Relaxed point defects in BiSbTeS2 (Pnma)

Each is one defect in a periodic cell, named by the atoms that it adds and removes. Nearby atoms may have rearranged, and its site needn't be the most stable one. Unless it was free, the lattice is the bulk crystal's, which may come from another functional.

One S vacancy (Bi12S23Sb12Te12, charge +2), loosely relaxed in r2SCAN+rVV10:
59
Lattice="0 0 11.5808 11.6608 0 0 0 12.2183 0" pbc="T T T"
S 4.324 3.06 0.514
S 4.374 7.103 0.547
Sb 9.827 10.943 0.542
S 4.326 11.149 0.512
Sb 9.837 3.316 0.558
Sb 9.771 7.13 0.834
Te 0.814 3.036 1.511
Te 0.799 11.229 1.52
Te 0.853 7.131 1.585
Bi 5.475 1.012 1.759
Bi 5.566 5.085 1.813
Bi 5.566 9.162 1.82
S 9.251 9.144 2.343
S 9.257 5.113 2.353
S 3.311 1.029 3.497
S 3.378 5.077 3.486
S 3.377 9.181 3.482
Bi 11.55 5.063 3.937
Bi 11.538 9.213 3.94
Bi 0.201 1.032 4.206
Te 6.709 3.043 4.184
Te 6.668 7.124 4.203
Te 6.693 11.214 4.175
S 10.294 2.977 5.094
Sb 4.025 3.056 5.114
Sb 3.98 7.116 5.1
S 10.25 7.147 5.113
Sb 4.014 11.184 5.111
S 10.276 11.344 5.078
S 1.419 5.067 6.388
S 1.421 9.132 6.378
Sb 7.707 1.029 6.474
Sb 7.684 5.102 6.46
Sb 7.68 9.174 6.469
S 1.474 0.984 6.561
Te 5.015 1.022 7.371
Te 4.997 5.094 7.362
Bi 0.164 7.122 7.44
Te 4.99 9.168 7.368
Bi 0.089 3.07 7.687
Bi 0.081 11.183 7.682
S 8.307 3.052 8.094
S 8.284 7.131 8.085
S 8.304 11.196 8.098
S 2.322 3.096 9.245
S 2.318 11.162 9.229
S 2.313 7.139 9.256
Bi 6.096 3.045 9.775
Bi 6.095 7.136 9.753
Bi 6.093 11.225 9.774
Te 10.781 1.013 9.993
Te 10.752 5.118 10.108
Te 10.759 9.117 10.107
Sb 1.818 1.011 10.853
Sb 1.866 5.098 10.92
Sb 1.872 9.151 10.909
S 7.299 5.109 11.027
S 7.299 9.201 11.027
S 7.284 1.044 11.093

One S vacancy (Bi12S23Sb12Te12, charge -2), relaxed in r2SCAN+rVV10:
59
Lattice="0 0 11.5808 11.6608 0 0 0 12.2183 0" pbc="T T T"
S 4.678 2.921 0.425
S 4.312 7.076 0.52
Sb 9.717 2.952 0.623
S 4.31 11.217 0.633
Sb 9.741 7.037 0.66
Sb 9.744 11.107 0.682
Te 0.82 7.148 1.492
Te 0.808 11.203 1.489
Te 0.923 3.056 1.576
Bi 5.69 5.136 1.74
Bi 5.671 0.967 1.916
Bi 5.464 9.158 1.894
S 9.238 0.997 2.31
S 9.263 5.095 2.313
S 9.248 9.165 2.337
S 3.414 5.128 3.442
S 3.438 1.043 3.503
S 3.349 9.096 3.5
Bi 11.514 1.052 3.869
Bi 11.525 5.117 3.865
Bi 11.488 9.19 3.924
Te 6.68 3.068 4.164
Te 6.685 7.12 4.229
Te 6.644 11.127 4.191
Sb 3.995 3.138 5.082
S 10.263 3.098 5.074
S 10.227 7.179 5.133
S 10.224 11.241 5.141
Sb 3.999 7.091 5.172
Sb 4.009 11.318 5.24
S 1.408 1 6.376
S 1.388 5.069 6.381
S 1.404 9.136 6.396
Sb 7.712 1.016 6.474
Sb 7.665 5.078 6.509
Sb 7.647 9.154 6.537
Te 4.985 1.093 7.293
Te 5.013 5.03 7.414
Te 4.957 9.199 7.351
Bi 0.082 3.033 7.561
Bi 0.102 7.106 7.561
Bi 0.135 11.188 7.561
S 8.429 2.963 8.003
S 8.263 7.134 8.114
S 8.207 11.28 8.166
S 2.324 3.074 9.205
S 2.34 7.139 9.209
S 2.348 11.25 9.211
Bi 6.03 7.229 9.861
Bi 5.996 11.433 9.88
Te 10.744 1.024 10.013
Te 10.77 5.088 10.024
Te 10.775 9.174 9.999
Bi 6.866 2.364 10.469
Sb 1.822 5.113 10.847
Sb 1.821 9.192 10.819
Sb 1.808 1.093 10.853
S 7.23 9.317 11.021
S 7.336 5.375 11.089

One S vacancy (Bi12S23Sb12Te12, charge -1, atomic moments summing to 0.7 μB), relaxed in r2SCAN+rVV10:
59
Lattice="0 0 11.5808 11.6608 0 0 0 12.2183 0" pbc="T T T"
S 4.516 2.964 0.474
Sb 9.757 3.005 0.649
S 4.34 7.126 0.588
S 4.327 11.218 0.587
Sb 9.777 7.043 0.658
Sb 9.776 11.093 0.665
Te 0.84 3.023 1.518
Te 0.851 7.118 1.492
Te 0.828 11.184 1.488
Bi 5.621 5.129 1.811
Bi 5.548 1.001 1.92
Bi 5.527 9.2 1.884
S 9.193 0.998 2.265
S 9.271 5.06 2.305
S 9.268 9.145 2.318
S 3.412 1.034 3.493
S 3.399 5.085 3.484
S 3.383 9.216 3.542
Bi 11.431 1.012 3.899
Bi 11.533 5.087 3.896
Bi 11.502 9.159 3.918
Te 6.669 3.064 4.217
Te 6.681 7.134 4.201
Te 6.66 11.204 4.24
S 10.23 3.089 5.089
Sb 3.986 3.188 5.129
S 10.24 7.147 5.131
S 10.201 11.194 5.134
Sb 4.035 7.184 5.247
Sb 3.997 11.28 5.214
S 1.382 0.973 6.339
S 1.411 5.035 6.364
S 1.424 9.113 6.382
Sb 7.7 1.047 6.511
Sb 7.678 5.112 6.498
Sb 7.683 9.185 6.53
Te 5.019 1.096 7.425
Te 5.009 5.082 7.384
Te 4.984 9.204 7.36
Bi 0.097 3.009 7.572
Bi 0.152 7.088 7.553
Bi 0.134 11.168 7.573
S 8.425 3.039 8.046
S 8.262 7.145 8.123
S 8.267 11.227 8.149
S 2.345 3.042 9.174
S 2.378 7.106 9.206
S 2.363 11.207 9.183
Bi 6.045 7.214 9.854
Bi 6.11 11.437 9.885
Te 10.761 1 9.975
Te 10.799 5.077 10.013
Te 10.793 9.135 9.998
Bi 6.581 2.687 10.206
Sb 1.819 1.018 10.796
Sb 1.851 5.066 10.825
Sb 1.838 9.151 10.829
S 7.257 9.258 11.045
S 7.317 5.287 11.086

One Te vacancy (Bi12S24Sb12Te11, charge +2), relaxed in r2SCAN+rVV10:
59
Lattice="0 0 11.5808 11.6608 0 0 0 12.2183 0" pbc="T T T"
S 4.381 2.949 0.542
S 4.342 7.11 0.542
Sb 9.859 7.122 0.549
S 4.373 11.281 0.513
Sb 9.727 3.074 0.805
Sb 9.719 11.206 0.816
Te 0.827 3.001 1.457
Te 0.851 7.124 1.5
Te 0.813 11.236 1.478
Bi 5.698 1.019 1.845
Bi 5.531 5.103 1.812
Bi 5.517 9.137 1.838
S 9.309 5.004 2.322
S 9.279 9.258 2.319
S 9.203 1.015 2.426
S 3.441 1.013 3.441
S 3.325 5.093 3.479
S 3.323 9.186 3.475
Bi 11.512 1.027 3.935
Bi 11.544 9.149 3.936
Bi 11.58 5.092 3.964
Te 6.64 7.135 4.118
Te 6.657 3.081 4.203
Te 6.655 11.179 4.223
Sb 3.971 3.034 5.095
Sb 3.971 7.118 5.094
S 10.274 7.122 5.098
Sb 3.961 11.205 5.1
S 10.246 11.213 5.141
S 10.244 3.096 5.169
S 1.448 0.979 6.323
Sb 7.653 1.028 6.424
S 1.395 4.951 6.495
Sb 7.693 5.076 6.512
Sb 7.686 9.194 6.502
S 1.369 9.259 6.465
Te 4.981 5.103 7.347
Te 4.981 1.024 7.354
Te 4.984 9.167 7.366
Bi 0.108 2.98 7.522
Bi 0.076 11.251 7.492
Bi 0.122 7.129 7.729
S 8.287 3.062 8.088
S 8.289 7.123 8.111
S 8.31 11.209 8.075
S 2.363 7.13 9.224
S 2.288 2.884 9.33
S 2.258 11.353 9.331
Bi 6.102 3.048 9.763
Bi 6.07 7.141 9.765
Bi 6.121 11.228 9.759
Te 10.792 5.057 10.021
Te 10.786 9.18 10.023
Sb 1.848 5.017 10.855
Sb 1.832 9.17 10.866
S 7.384 1.058 10.972
S 7.266 5.111 11.044
S 7.267 9.202 11.037
Sb 2.379 0.961 11.109

One Te vacancy (Bi12S24Sb12Te11, charge -2), loosely relaxed in r2SCAN+rVV10:
59
Lattice="0 0 11.5808 11.6608 0 0 0 12.2183 0" pbc="T T T"
Sb 10.147 2.529 0.241
S 4.431 3.064 0.596
S 4.427 7.131 0.638
S 4.418 11.186 0.631
Sb 9.745 7.044 0.781
Sb 9.787 11.04 0.815
Te 0.839 11.201 1.493
Te 0.802 7.172 1.597
Te 0.86 3.085 1.697
Bi 5.666 1.04 1.819
Bi 5.703 9.191 1.809
Bi 5.702 5.089 1.855
S 9.269 0.853 2.275
S 9.101 5.234 2.332
S 9.186 9.164 2.395
S 3.456 1.039 3.449
S 3.447 5.123 3.433
S 3.465 9.2 3.466
Bi 11.313 5.048 3.801
Bi 11.441 0.946 3.954
Te 6.708 3.068 4.236
Bi 11.526 9.217 4.157
Te 6.678 7.15 4.286
Te 6.711 11.233 4.255
Sb 3.984 3.085 5.048
S 10.153 2.998 5.114
Sb 3.95 7.185 5.107
Sb 4.017 11.225 5.112
S 10.189 7.288 5.278
S 10.254 11.259 5.366
S 1.546 1.106 6.306
S 1.405 4.987 6.265
S 1.516 9.01 6.334
Sb 7.658 5.127 6.507
Sb 7.749 9.182 6.49
Sb 7.705 1.031 6.55
Te 5.029 9.201 7.32
Te 4.978 1.067 7.364
Te 4.959 5.099 7.372
Bi 0.17 3.03 7.486
Bi 0.214 7.117 7.525
Bi 0.39 11.467 7.906
S 8.223 7.14 8.136
S 8.271 3.06 8.158
S 8.252 11.243 8.17
S 2.667 11.01 9.199
S 2.184 2.989 9.332
S 2.445 7.033 9.252
Bi 5.991 11.236 9.742
Bi 6.057 3.081 9.799
Bi 5.978 7.149 9.774
Te 10.919 9.192 9.885
Te 10.761 5.023 10.079
Sb 0.902 1.092 10.547
Sb 1.949 9.163 10.761
S 7.26 9.211 10.948
S 7.299 1.056 10.975
Sb 1.779 5.093 10.953
S 7.281 5.177 10.968

One Te vacancy (Bi12S24Sb12Te11, charge -1, atomic moments summing to 0.5 μB), relaxed in r2SCAN+rVV10:
59
Lattice="0 0 11.5808 11.6608 0 0 0 12.2183 0" pbc="T T T"
Sb 10.114 2.475 0.302
S 4.427 3.07 0.595
S 4.411 7.114 0.604
S 4.39 11.199 0.601
Sb 9.764 6.986 0.754
Sb 9.794 11.062 0.815
Te 0.854 11.193 1.499
Te 0.907 3.059 1.573
Te 0.812 7.136 1.581
Bi 5.64 1.038 1.811
Bi 5.694 5.096 1.84
Bi 5.633 9.194 1.803
S 9.308 0.895 2.294
S 9.124 5.194 2.336
S 9.213 9.174 2.382
S 3.437 5.122 3.446
S 3.44 1.038 3.459
S 3.417 9.182 3.475
Bi 11.305 5.096 3.874
Bi 11.518 0.995 3.976
Bi 11.497 9.193 4.047
Te 6.702 3.064 4.229
Te 6.699 11.222 4.233
Te 6.659 7.155 4.282
Sb 3.99 3.073 5.073
Sb 3.942 7.143 5.097
Sb 4.011 11.222 5.109
S 10.179 3.002 5.156
S 10.207 7.22 5.225
S 10.278 11.267 5.28
S 1.543 1.056 6.329
S 1.373 4.976 6.331
S 1.41 9.149 6.402
Sb 7.7 1.044 6.527
Sb 7.653 5.123 6.498
Sb 7.713 9.205 6.504
Te 5.006 9.203 7.349
Te 4.981 1.059 7.359
Te 4.96 5.103 7.377
Bi 0.176 3 7.546
Bi 0.175 7.107 7.614
Bi 0.322 11.306 7.739
S 8.271 3.054 8.144
S 8.243 7.15 8.121
S 8.265 11.244 8.157
S 2.428 7.089 9.2
S 2.538 11.13 9.235
S 2.274 3.03 9.316
Bi 6.016 11.23 9.747
Bi 6.062 3.074 9.79
Bi 6.023 7.15 9.782
Te 10.881 9.178 9.92
Te 10.787 5.031 10.04
Sb 1.145 1.14 10.779
Sb 1.911 9.2 10.767
Sb 1.826 5.117 10.873
S 7.299 1.058 10.991
S 7.296 5.159 10.973
S 7.267 9.218 10.98

One Bi vacancy (Bi11S24Sb12Te12, charge -3), loosely relaxed in r2SCAN+rVV10:
59
Lattice="0 0 11.5808 11.6608 0 0 0 12.2183 0" pbc="T T T"
S 4.256 3.274 0.321
S 4.255 10.964 0.376
S 4.383 7.104 0.553
Sb 9.848 7.139 0.722
Sb 9.804 3.056 0.764
Sb 9.792 11.23 0.757
Te 0.881 3.064 1.519
Te 0.87 11.195 1.513
Te 0.885 7.136 1.559
Bi 5.524 5.031 1.709
Bi 5.531 9.204 1.719
S 9.364 1.019 2.394
S 9.32 5.09 2.375
S 9.306 9.169 2.374
S 3.304 1.044 3.518
S 3.366 5.044 3.507
S 3.371 9.209 3.506
Bi 0.008 1.031 3.97
Bi 11.579 5.131 3.97
Bi 11.557 9.158 3.968
Te 6.637 2.979 4.228
Te 6.67 7.126 4.213
Te 6.619 11.278 4.213
Sb 3.931 2.972 5.087
S 10.283 3.08 5.094
S 10.27 11.248 5.114
Sb 3.925 11.296 5.072
Sb 4.025 7.127 5.162
S 10.267 7.158 5.171
S 1.398 5.031 6.443
Sb 7.671 4.98 6.351
S 1.393 9.15 6.44
Sb 7.663 9.28 6.369
S 1.327 0.982 6.514
Sb 7.666 1.02 6.463
Te 4.986 1.019 7.434
Te 5.031 5.092 7.407
Te 5.018 9.164 7.396
Bi 0.005 3.065 7.628
Bi 0.004 11.157 7.626
Bi 0.169 7.111 7.686
S 8.343 3.05 8.041
S 8.316 7.136 8.04
S 8.314 11.186 8.068
S 2.297 3.045 9.19
S 2.426 7.123 9.21
S 2.303 11.204 9.192
Bi 6.213 7.134 9.632
Bi 6.107 3.024 9.907
Bi 6.081 11.244 9.912
Te 10.771 1.013 10.059
Te 10.807 5.097 10.065
Te 10.813 9.148 10.064
Sb 1.832 1.006 10.843
Sb 1.923 5.023 10.855
Sb 1.925 9.222 10.867
S 7.361 5.093 11.061
S 7.351 9.208 11.053
S 7.245 1.02 11.157

One Sb vacancy (Bi12S24Sb11Te12, charge -3), loosely relaxed in r2SCAN+rVV10:
59
Lattice="0 0 11.5808 11.6608 0 0 0 12.2183 0" pbc="T T T"
Sb 9.931 2.915 0.465
Sb 9.953 11.342 0.484
S 4.413 3.038 0.65
S 4.409 11.147 0.644
S 4.428 7.095 0.667
Sb 9.727 7.13 0.794
Te 0.803 3.058 1.704
Te 0.74 7.116 1.699
Te 0.833 11.193 1.705
Bi 5.681 1.008 1.8
Bi 5.737 5.062 1.828
Bi 5.726 9.166 1.816
S 9.218 1.011 2.217
S 9.071 5.109 2.26
S 9.104 9.15 2.28
S 3.44 1.013 3.448
S 3.473 5.081 3.43
S 3.466 9.158 3.441
Bi 11.268 5.014 3.875
Bi 11.303 9.226 3.88
Bi 11.343 1.016 3.974
Te 6.7 3.042 4.257
Te 6.676 7.128 4.284
Te 6.696 11.209 4.262
Sb 3.98 3.021 5.059
Sb 3.953 7.087 5.074
Sb 3.98 11.168 5.07
S 10.139 3.019 5.309
S 10.083 7.147 5.295
S 10.141 11.251 5.295
S 1.408 5.077 6.222
S 1.401 9.118 6.273
S 1.491 0.994 6.385
Sb 7.699 5.128 6.512
Sb 7.695 9.187 6.511
Sb 7.695 1.043 6.569
Te 4.983 5.082 7.333
Te 4.976 9.174 7.332
Te 4.952 1.02 7.352
Bi 0.144 7.118 7.403
Bi 0.334 3.055 7.693
Bi 0.322 11.209 7.719
S 8.201 3.059 8.186
S 8.173 7.133 8.162
S 8.201 11.205 8.184
S 2.536 3.287 9.199
S 2.459 7.121 9.234
S 2.541 10.979 9.198
Bi 5.927 3.071 9.749
Bi 5.923 11.199 9.747
Bi 5.914 7.136 9.758
Te 10.832 5.105 10.009
Te 10.841 9.141 9.992
Te 11.375 1.022 10.266
Sb 1.902 5.081 10.77
Sb 1.91 9.177 10.761
S 7.222 5.132 10.925
S 7.224 9.183 10.93
S 7.218 1.043 10.953

One Sb vacancy (Bi12S24Sb11Te12, charge -2, atomic moments summing to 0.6 μB), loosely relaxed in r2SCAN+rVV10:
59
Lattice="0 0 11.5808 11.6608 0 0 0 12.2183 0" pbc="T T T"
Sb 9.792 11.234 0.548
Sb 9.905 2.882 0.615
S 4.394 3.041 0.638
S 4.412 7.1 0.617
S 4.374 11.154 0.618
Sb 9.76 7.099 0.779
Te 0.824 11.328 1.39
Te 0.822 3.093 1.739
Te 0.762 7.146 1.687
Bi 5.64 1.008 1.804
Bi 5.687 5.065 1.82
Bi 5.663 9.174 1.808
S 9.215 0.963 2.279
S 9.101 5.083 2.28
S 9.152 9.163 2.29
S 3.45 5.103 3.444
S 3.428 9.165 3.443
S 3.417 1.004 3.462
Bi 11.312 5.02 3.865
Bi 11.35 9.231 3.929
Bi 11.404 1.004 4.012
Te 6.687 3.044 4.236
Te 6.685 11.203 4.249
Te 6.676 7.138 4.282
Sb 3.981 3.02 5.07
Sb 3.956 7.106 5.073
Sb 3.982 11.176 5.091
S 10.131 7.289 5.222
S 10.182 2.989 5.269
S 10.15 11.254 5.297
S 1.384 5.069 6.257
S 1.397 9.123 6.298
S 1.497 0.975 6.387
Sb 7.696 5.107 6.498
Sb 7.695 9.189 6.488
Sb 7.694 1.033 6.554
Te 4.955 1.023 7.344
Te 4.999 5.078 7.333
Te 4.992 9.179 7.349
Bi 0.129 7.119 7.483
Bi 0.375 3.061 7.703
Bi 0.314 11.182 7.709
S 8.218 7.121 8.129
S 8.223 3.042 8.173
S 8.217 11.229 8.175
S 2.551 3.278 9.2
S 2.414 7.112 9.18
S 2.521 10.996 9.184
Bi 5.95 11.205 9.738
Bi 5.961 3.067 9.753
Bi 5.978 7.135 9.759
Te 10.826 5.063 10.018
Te 10.818 9.123 9.989
Te 11.321 0.942 10.371
Sb 1.904 5.102 10.74
Sb 1.896 9.203 10.754
S 7.243 5.121 10.945
S 7.235 9.195 10.944
S 7.223 1.047 10.98

One interstitial S atom (Bi12S25Sb12Te12, charge -2), relaxed in r2SCAN+rVV10:
61
Lattice="0 0 11.5808 11.6608 0 0 0 12.2183 0" pbc="T T T"
S 4.411 3.481 0.608
S 4.407 7.088 0.593
S 4.435 10.734 0.642
Sb 9.787 7.218 0.75
Sb 9.841 11.327 0.75
Sb 9.819 3.104 0.769
Bi 5.295 0.999 1.449
Te 0.869 3.102 1.587
Te 0.842 7.143 1.599
Te 0.88 11.21 1.605
Bi 5.75 5.215 1.883
Bi 5.77 8.986 1.904
S 9.346 1.068 2.409
S 9.244 5.096 2.395
S 9.256 9.18 2.393
S 3.255 1.041 3.534
S 3.46 5.154 3.53
S 3.467 9.015 3.532
Bi 11.596 1.048 3.996
Bi 11.468 5.119 3.981
Bi 11.485 9.186 3.981
Te 6.664 3.026 4.208
Te 6.646 11.217 4.16
Te 6.669 7.085 4.499
Sb 3.981 2.979 5.113
Sb 3.999 11.176 5.138
S 10.217 11.27 5.124
S 10.225 3.085 5.168
Sb 3.927 7.082 5.188
S 10.186 7.183 5.212
Sb 7.74 1.01 6.446
S 1.364 5.065 6.437
S 1.353 9.163 6.444
S 1.337 0.983 6.535
Sb 7.638 5.039 6.525
Sb 7.657 9.202 6.507
Te 5.03 0.971 7.258
Te 4.987 5.006 7.526
Te 4.964 9.213 7.462
Bi 0.099 7.134 7.617
Bi 11.631 11.202 7.648
Bi 0.018 3.076 7.661
S 8.287 2.933 8.118
S 8.268 7.151 8.122
S 8.305 11.215 8.106
S 2.248 3.101 9.237
S 2.352 7.154 9.245
S 2.203 11.164 9.226
Bi 6.115 7.125 9.836
Bi 6.06 3.056 9.873
Bi 6.115 11.186 9.902
Te 10.582 1.036 9.997
Te 10.74 5.136 10.073
Te 10.744 9.161 10.11
S 4.316 0.975 10.555
Sb 1.71 1.02 10.788
Sb 1.785 5.116 10.881
Sb 1.802 9.156 10.877
S 7.384 5.157 11.061
S 7.402 9.068 11.126
S 7.415 0.982 11.215

One interstitial S atom (Bi12S25Sb12Te12, charge -1, atomic moments summing to 0.7 μB), loosely relaxed in r2SCAN+rVV10:
61
Lattice="0 0 11.5808 11.6608 0 0 0 12.2183 0" pbc="T T T"
S 4.407 7.07 0.592
S 4.431 3.462 0.675
Sb 9.807 7.207 0.732
S 4.429 10.742 0.702
Sb 9.84 11.292 0.732
Sb 9.823 3.111 0.758
Te 0.902 3.074 1.536
Te 0.915 11.242 1.53
Bi 5.317 1.003 1.571
Te 0.87 7.143 1.554
Bi 5.768 5.221 1.896
Bi 5.76 8.969 1.91
S 9.325 1.054 2.37
S 9.281 5.114 2.386
S 9.295 9.177 2.375
S 3.272 1.025 3.541
S 3.465 9.013 3.539
S 3.477 5.157 3.55
Bi 11.562 1.047 3.976
Bi 11.505 5.122 3.975
Bi 11.516 9.184 3.977
Te 6.673 3.018 4.228
Te 6.654 11.209 4.184
Te 6.694 7.109 4.522
Sb 3.995 3.019 5.131
S 10.222 3.1 5.137
Sb 4.002 11.189 5.14
S 10.207 11.25 5.101
Sb 3.938 7.1 5.203
S 10.223 7.182 5.186
S 1.371 5.06 6.435
S 1.368 9.176 6.443
S 1.32 0.985 6.488
Sb 7.715 1.012 6.497
Sb 7.65 5.061 6.528
Sb 7.658 9.208 6.543
Te 5.011 0.971 7.309
Te 4.991 5.018 7.506
Te 4.966 9.197 7.478
Bi 0.009 3.082 7.615
Bi 0.127 7.137 7.635
Bi 11.631 11.193 7.603
S 8.282 7.144 8.135
S 8.264 2.94 8.157
S 8.272 11.23 8.175
S 2.244 3.08 9.2
S 2.368 7.145 9.237
S 2.199 11.193 9.191
Bi 6.115 7.122 9.83
Bi 6.024 3.074 9.877
Bi 6.048 11.162 9.918
Te 10.545 1.038 9.977
Te 10.752 5.124 10.054
Te 10.755 9.158 10.081
Sb 1.69 1.015 10.707
S 4.213 0.977 10.693
Sb 1.797 5.113 10.87
Sb 1.805 9.155 10.875
S 7.37 5.128 11.056
S 7.379 9.08 11.121
S 7.336 0.989 11.168

One interstitial Te atom (Bi12S24Sb12Te13, charge -2), loosely relaxed in r2SCAN+rVV10:
61
Lattice="0 0 11.5808 11.6608 0 0 0 12.2183 0" pbc="T T T"
S 4.275 2.849 0.419
S 4.317 7.313 0.42
S 4.333 10.973 0.359
Sb 9.798 2.569 0.536
Sb 9.899 10.979 0.702
Sb 9.868 7.267 0.772
Te 0.728 3.164 1.434
Te 0.956 7.223 1.406
Te 0.985 11.134 1.408
Bi 5.615 0.911 1.662
Bi 5.409 5.063 1.665
Bi 5.689 9.138 1.664
S 9.474 0.668 2.204
S 9.314 5.555 2.41
S 9.363 9.202 2.434
Te 7.485 3.114 2.655
S 3.388 0.804 3.376
S 3.093 5.235 3.426
S 3.4 9.153 3.5
Bi 11.45 5.255 3.919
Bi 0.396 1.464 4.04
Te 6.604 6.951 4.124
Bi 11.637 9.252 4.062
Te 6.738 11.262 4.25
Te 6.115 2.997 5.011
Sb 2.767 3.192 5.022
Sb 4.01 11.198 5.007
S 10.248 3.14 5.055
Sb 3.947 7.14 5.059
S 10.348 11.196 5.165
S 10.324 7.294 5.288
S 1.427 4.923 6.401
S 1.554 9.184 6.445
S 1.481 1.029 6.492
Sb 7.715 1.036 6.51
Sb 7.686 5.055 6.526
Sb 7.792 9.148 6.56
Te 5.071 9.128 7.377
Bi 0.129 11.129 7.495
Te 5.079 0.965 7.567
Te 5.055 5.162 7.578
Bi 0.018 3.071 7.715
Bi 0.226 7.167 7.745
S 8.379 3.095 8.182
S 8.377 7.183 8.175
S 8.37 11.036 8.158
S 2.309 3.059 9.162
S 2.516 7.005 9.154
S 2.427 11.384 9.179
Bi 6.092 11.113 9.691
Bi 6.106 3.04 9.76
Bi 6.135 7.145 9.753
Te 10.973 9.147 9.803
Te 10.812 0.908 9.974
Te 10.82 5.092 9.983
Sb 1.898 1.056 10.806
Sb 1.879 5.156 10.786
Sb 1.976 9.299 10.874
S 7.319 0.965 10.985
S 7.23 5.125 11.173
S 7.414 9.185 11.152

One interstitial Te atom (Bi12S24Sb12Te13, charge -1, atomic moments summing to 0.5 μB), loosely relaxed in r2SCAN+rVV10:
61
Lattice="0 0 11.5808 11.6608 0 0 0 12.2183 0" pbc="T T T"
S 4.338 10.99 0.292
S 4.333 7.358 0.361
S 4.263 2.929 0.451
Sb 9.882 2.799 0.575
Sb 9.907 7.23 0.742
Sb 9.932 11.005 0.71
Te 0.98 7.194 1.429
Te 0.842 3.078 1.516
Te 0.994 11.137 1.456
Bi 5.683 9.178 1.647
Bi 5.553 0.939 1.672
Bi 5.428 5.097 1.659
S 9.465 0.741 2.216
S 9.406 5.403 2.306
S 9.396 9.158 2.43
Te 7.406 3.102 2.745
S 3.341 0.859 3.391
S 3.166 5.265 3.474
S 3.407 9.183 3.51
Bi 11.513 5.146 3.895
Bi 11.653 1.064 3.966
Bi 0.02 9.185 3.988
Te 6.655 7.026 4.156
Te 6.723 11.284 4.231
Sb 2.849 3.169 4.943
S 10.215 3.072 5.049
Sb 4.003 11.237 5.022
Te 5.998 3.035 5.058
Sb 4.004 7.208 5.107
S 10.348 11.215 5.12
S 10.346 7.231 5.208
S 1.44 1.043 6.384
S 1.432 4.936 6.411
S 1.519 9.153 6.461
Sb 7.782 9.167 6.476
Sb 7.66 1.034 6.557
Sb 7.664 5.099 6.564
Te 5.095 9.181 7.386
Te 5.027 0.956 7.637
Bi 0.029 3.037 7.619
Te 5.027 5.197 7.633
Bi 0.185 11.146 7.59
Bi 0.177 7.148 7.676
S 8.407 7.177 8.106
S 8.427 11.12 8.083
S 8.348 3.097 8.195
S 2.305 3.039 9.158
S 2.454 7.025 9.176
S 2.407 11.348 9.167
Bi 6.194 11.15 9.739
Bi 6.1 3.056 9.783
Bi 6.169 7.173 9.779
Te 10.941 9.148 9.829
Te 10.795 0.973 10.049
Te 10.805 5.07 10.009
Sb 1.884 1.041 10.805
Sb 1.867 5.086 10.783
Sb 1.96 9.192 10.849
S 7.34 1.009 11.047
S 7.261 5.137 11.165
S 7.484 9.188 11.174

One interstitial Bi atom (Bi13S24Sb12Te12, charge +5), loosely relaxed in r2SCAN+rVV10:
61
Lattice="0 0 11.5808 11.6608 0 0 0 12.2183 0" pbc="T T T"
S 4.498 2.8 0.523
Te 11.324 3.372 0.531
S 4.408 6.992 0.587
S 4.468 11.101 0.641
Sb 9.884 11.294 0.701
Sb 9.825 7.407 0.763
Sb 8.657 3.224 1.36
Te 0.898 7.201 1.58
Te 0.922 11.415 1.563
Bi 5.666 9.05 1.828
Bi 5.823 0.787 1.919
Bi 5.598 5.056 1.914
Bi 2.467 2.716 2.056
S 9.344 9.347 2.372
S 9.189 0.986 2.52
S 9.09 5.344 2.595
S 3.326 4.771 3.417
S 3.43 9.126 3.506
S 3.599 0.932 3.582
Bi 0.016 9.26 3.916
Bi 11.486 5.156 3.974
Bi 11.432 1.09 4.144
Te 6.601 6.982 4.173
Te 6.716 11.045 4.244
Te 6.696 2.929 4.376
S 10.326 7.222 5.133
S 10.183 3.175 5.234
Sb 3.985 7.259 5.222
Sb 4.077 10.962 5.232
S 10.292 11.281 5.247
Sb 4.075 2.95 5.463
S 1.474 5.124 6.292
S 1.581 9.051 6.311
Sb 7.75 0.853 6.428
S 1.47 1.095 6.363
Sb 7.742 5.003 6.39
Sb 7.797 9.002 6.602
Te 4.991 9.035 7.318
Te 5.068 0.865 7.397
Te 5.053 5.069 7.368
Bi 0.273 7.172 7.438
Bi 0.169 3.136 7.567
Bi 0.268 11.273 7.608
S 8.323 2.996 8.033
S 8.286 10.982 8.126
S 8.344 7.055 8.159
S 2.449 3.188 9.095
S 2.493 7.276 9.211
S 2.519 11.329 9.255
Bi 6.196 3.015 9.563
Te 10.724 0.934 9.663
Bi 6.148 7.06 9.858
Bi 6.117 11.15 9.876
Te 10.823 5.226 10.107
Te 10.854 9.218 10.109
Sb 1.751 1.187 10.532
Sb 2.003 5.43 10.723
S 7.33 0.973 10.998
S 7.337 5.03 11.031
Sb 1.872 9.411 11.017
S 7.35 9.097 11.078
